Relaxed structures: P-6m2 NbN(10-10) on Fm-3m Li2S(111)

5 cells of NbN(10-10) on 3 of Li2S(111), with [1-213] along [10-1]; the film is strained by +1.5% and −3.1% in the plane and +0.6% along its normal. The learned potential PET-MAD placed the film on the substrate, for up to three pairs of terminations. DFT then relaxed up to 6 Å on each side of the interface, with the rest of the substrate held and the rest of the film rigid, and the same atoms of each slab alone.

The interface (36 Li, 25 N, 25 Nb and 18 S atoms), relaxed in r2SCAN+rVV10:
104
Lattice="4.0021 0 0 -2.001 10.3977 0 0 0 44.8" pbc="T T F"
Li 0.004 0.002 6.921
Li 2.005 3.468 6.921
Li 0.004 6.934 6.921
S 2.005 1.157 7.582
S 0.004 4.623 7.582
S 2.005 8.089 7.582
Li 0.004 2.313 8.427
Li 2.005 5.779 8.427
Li 0.004 9.245 8.427
Li 2.002 1.155 10.038
Li 0.001 4.621 10.038
Li 2.002 8.086 10.038
S 0.001 2.311 10.866
S 2.002 5.777 10.866
S 0.001 9.242 10.866
Li 0 0 11.666
Li 2.001 3.466 11.666
Li 0 6.932 11.666
Li 0 2.311 13.3
Li 2.001 5.777 13.3
Li 0 9.242 13.3
S 0 0 14.117
S 2.001 3.466 14.117
S 0 6.932 14.117
Li 2.001 1.155 14.934
Li 0 4.621 14.934
Li 2.001 8.087 14.934
Li 0 0 16.567
Li 2.001 3.466 16.567
Li 0 6.932 16.567
S 2.001 1.155 17.384
S 0 4.621 17.384
S 2.001 8.087 17.384
Li 0 2.311 18.201
Li 2.001 5.777 18.201
Li 0 9.242 18.201
Li 2.001 1.155 19.835
Li 0 4.621 19.835
Li 2.001 8.087 19.835
S 0 2.305 20.639
S 2 5.774 20.645
S 0.013 9.245 20.64
Li 0.024 0.003 21.465
Li 2.002 3.45 21.474
Li -0.004 6.937 21.453
Li 0.005 2.26 23.107
Li 1.989 5.816 23.094
Li 0.046 9.241 23.081
S 0.063 0 23.924
S 1.983 3.415 23.904
S 0.005 6.96 23.893
Li -0.057 4.607 24.5
Li 2.07 1.021 24.79
Li 2.079 8.179 24.785
N 2.294 0.387 26.942
N 0.314 2.462 27.009
N 2.339 4.548 27.05
N 2.296 8.634 26.95
N 0.324 6.575 27.072
Nb 0.306 0.372 27.561
Nb 2.321 2.454 27.618
Nb 0.301 8.673 27.613
Nb 0.328 4.518 27.677
Nb 2.313 6.588 27.651
N 1.309 9.721 29.345
N 1.314 1.397 29.361
N 3.319 3.474 29.397
N 1.321 5.559 29.413
N -0.687 7.654 29.383
Nb 3.317 1.396 30.224
Nb 1.319 3.473 30.247
Nb 1.313 7.649 30.239
Nb -0.689 9.725 30.218
Nb -0.683 5.561 30.256
N 2.316 0.362 31.953
N 0.315 2.442 31.953
N 2.316 4.521 31.953
N 0.315 6.601 31.953
N 2.316 8.68 31.953
Nb 0.313 0.363 32.817
Nb 2.314 2.443 32.817
Nb 0.313 4.522 32.817
Nb 2.314 6.602 32.817
Nb 0.313 8.681 32.817
N 1.311 1.405 34.523
N 3.312 3.485 34.523
N 1.311 5.564 34.523
N -0.691 7.644 34.523
N 1.311 9.723 34.523
Nb 3.312 1.406 35.395
Nb 1.311 3.485 35.395
Nb -0.69 5.565 35.395
Nb 1.311 7.644 35.395
Nb -0.69 9.724 35.395
N 2.312 0.366 37.074
N 0.311 2.446 37.074
N 2.312 4.525 37.074
N 0.311 6.605 37.074
N 2.312 8.684 37.074
Nb 0.314 0.372 37.949
Nb 2.315 2.451 37.949
Nb 0.314 4.531 37.949
Nb 2.315 6.611 37.949
Nb 0.314 8.69 37.949

The strained slab of P-6m2 NbN(10-10) alone (25 N and 25 Nb atoms), relaxed in r2SCAN+rVV10:
50
Lattice="4.0021 0 0 -2.001 10.3977 0 0 0 24" pbc="T T F"
N 2.335 0.354 6.525
N 0.334 2.434 6.524
N 2.335 4.513 6.524
N 0.334 6.593 6.525
N -1.667 8.672 6.525
Nb 0.334 0.355 7.141
Nb 2.335 2.434 7.141
Nb 0.334 4.514 7.141
Nb 2.335 6.593 7.141
Nb 0.334 8.673 7.141
N 1.335 1.395 8.903
N -0.666 3.474 8.903
N 1.335 5.554 8.903
N -0.666 7.633 8.903
N 1.335 9.713 8.903
Nb 3.336 1.395 9.761
Nb 1.335 3.474 9.761
Nb -0.666 5.554 9.761
Nb 1.335 7.633 9.761
Nb -0.666 9.713 9.761
N 2.335 0.356 11.479
N 0.334 2.435 11.479
N 2.335 4.515 11.479
N 0.334 6.595 11.479
N -1.667 8.674 11.479
Nb 0.331 0.357 12.343
Nb 2.332 2.436 12.343
Nb 0.331 4.516 12.343
Nb 2.332 6.596 12.343
Nb 0.331 8.675 12.343
N 1.329 1.399 14.049
N 3.33 3.479 14.049
N 1.329 5.558 14.049
N -0.672 7.638 14.049
N 1.329 9.717 14.049
Nb 3.33 1.4 14.922
Nb 1.329 3.479 14.922
Nb -0.672 5.559 14.922
Nb 1.329 7.638 14.922
Nb -0.672 9.718 14.922
N 2.331 0.36 16.601
N 0.33 2.44 16.601
N 2.331 4.519 16.601
N 0.33 6.599 16.601
N 2.331 8.678 16.601
Nb 0.332 0.366 17.475
Nb 2.333 2.445 17.475
Nb 0.332 4.525 17.475
Nb 2.333 6.604 17.475
Nb 0.332 8.684 17.475
